Relaxed crystal structures

GdTl2 (Cmmm), relaxed in r2SCAN:
{"group": "Cmmm", "cell": {"a": 4.667, "b": 14.724, "c": 4.747}, "sites": [["Gd", "4i", 0, 0.3448, 0], ["Tl", "2a", 0, 0, 0], ["Tl", "2c", 0.5, 0, 0.5], ["Tl", "4j", 0, 0.1765, 0.5]]}

Tl (Fm-3m), no spin, relaxed in r2SCAN:
{"group": "Fm-3m", "cell": {"a": 4.921}, "sites": [["Tl", "4a", 0, 0, 0]]}

Co2TaGa (Fm-3m), no spin, relaxed in r2SCAN:
{"group": "Fm-3m", "cell": {"a": 5.877}, "sites": [["Co", "8c", 0.25, 0.25, 0.25], ["Ta", "4a", 0, 0, 0], ["Ga", "4b", 0.5, 0.5, 0.5]]}
